Relaxed surfaces of ScV3O9 (C2/c)

Miller indices refer to the conventional cell with roughly a = 14.7 Å, b = 7.3 Å, c = 10.5 Å, beta = 126.2°. A slab's termination, or an adsorbate's site, needn't be the most stable one. Unless it was free, the lattice is the bulk crystal's, which may come from another functional.

A (100) slab (36 O, 4 Sc and 12 V atoms), relaxed in r2SCAN+rVV10 with the first 22 atoms held:
52
Lattice="7.1141 0 0 0 10.162 0 0 0 25.571" pbc="T T F"
V 6.91 1.626 10.566
O 3.557 4.167 10.566
V 0.204 6.707 10.566
O 3.557 9.248 10.566
O 5.884 0.472 11.403
O 1.231 5.553 11.403
O 0.746 2.408 11.673
O 6.368 7.489 11.673
V 2.823 5.005 11.927
V 4.292 10.086 11.927
O 3.354 1.216 12.361
O 3.76 6.297 12.361
O 2.659 3.97 13.21
O 4.455 9.051 13.21
Sc 1.779 2.083 13.445
Sc 5.336 7.164 13.445
O 0.898 0.197 13.681
O 6.216 5.278 13.681
O 0.203 2.951 14.529
O 6.912 8.032 14.529
V 6.38 4.243 14.964
V 0.734 9.324 14.964
O 0.987 2.322 6.775
O 6.127 7.403 6.775
Sc 1.854 1.164 7.765
Sc 5.26 6.245 7.765
O 4.457 4.258 7.861
O 2.657 9.339 7.861
O 3.439 1.98 8.832
O 3.675 7.061 8.832
V 4.331 3.316 9.196
V 2.783 8.397 9.196
O 0.732 0.813 9.484
O 6.382 5.894 9.484
O 5.94 2.819 9.742
O 1.174 7.9 9.742
O 2.819 1.795 15.273
O 4.295 6.876 15.273
O 4.798 3.679 15.566
O 2.316 8.76 15.566
O 0.188 5.053 16.257
O 6.926 10.134 16.257
V 3.682 2.63 16.385
V 3.432 7.711 16.385
O 4.613 1.495 17.335
O 2.603 3.667 17.292
O 2.502 6.576 17.335
O 4.511 8.748 17.292
V 1.505 5.079 17.449
V 5.609 10.16 17.449
O 0.876 5.024 18.882
O 6.239 10.105 18.882

A (100) slab (54 O, 6 Sc and 18 V atoms), relaxed in r2SCAN+rVV10 with the first 32 atoms held:
78
Lattice="7.1141 0 0 0 10.162 0 0 0 32.1788" pbc="T T F"
O 2.659 3.97 12.974
O 4.455 9.051 12.974
Sc 1.779 2.083 13.21
Sc 5.336 7.164 13.21
O 0.898 0.197 13.445
O 6.216 5.278 13.445
O 0.203 2.951 14.294
O 6.912 8.032 14.294
V 6.38 4.243 14.728
V 0.734 9.324 14.728
O 2.811 1.759 14.982
O 4.303 6.84 14.982
O 4.788 3.695 15.252
O 2.326 8.776 15.252
O 0 0 16.089
V 3.761 2.54 16.089
O 0 5.081 16.089
V 3.353 7.621 16.089
O 4.788 1.386 16.927
O 2.326 6.467 16.927
O 2.811 3.322 17.197
O 4.303 8.403 17.197
V 6.38 0.838 17.451
V 0.734 5.919 17.451
O 0.203 2.13 17.885
O 6.912 7.211 17.885
O 0.898 4.884 18.734
O 6.216 9.965 18.734
Sc 1.779 2.998 18.969
Sc 5.336 8.079 18.969
O 2.659 1.111 19.205
O 4.455 6.192 19.205
O 4.488 4.479 7.668
O 2.873 9.119 7.823
Sc 2.732 0.678 8.812
O 3.812 2.25 8.812
O 0.801 0.728 9.096
V 4.674 3.766 9.052
O 3.783 6.919 9.113
V 2.689 8.05 9.143
O 1.039 7.416 9.275
O 6.257 2.823 9.364
O 6.109 5.35 9.588
V 6.943 1.546 10.217
V 7.112 6.404 10.329
O 3.646 4.372 10.393
O 3.15 9.423 10.357
O 5.724 0.438 10.917
O 1.172 5.481 11.255
O 0.801 2.186 11.395
O 6.267 7.387 11.385
V 2.81 5.074 11.741
V 4.23 10.068 11.687
O 3.429 1.249 12.184
O 3.635 6.417 12.264
O 3.635 8.826 19.915
O 3.429 3.832 19.995
V 2.81 0.007 20.438
V 4.23 5.175 20.492
O 0.801 2.895 20.783
O 6.267 7.856 20.794
O 1.172 9.762 20.923
O 5.724 4.643 21.262
O 3.646 0.709 21.786
O 3.15 5.82 21.822
V 7.112 8.839 21.85
V 6.943 3.535 21.962
O 6.109 9.893 22.591
O 6.257 2.258 22.815
O 1.039 7.827 22.904
V 2.689 7.193 23.036
V 4.674 1.315 23.127
O 0.801 4.353 23.083
O 3.783 8.324 23.065
O 3.812 2.831 23.367
Sc 2.732 4.403 23.367
O 2.873 6.124 24.356
O 4.488 0.602 24.511
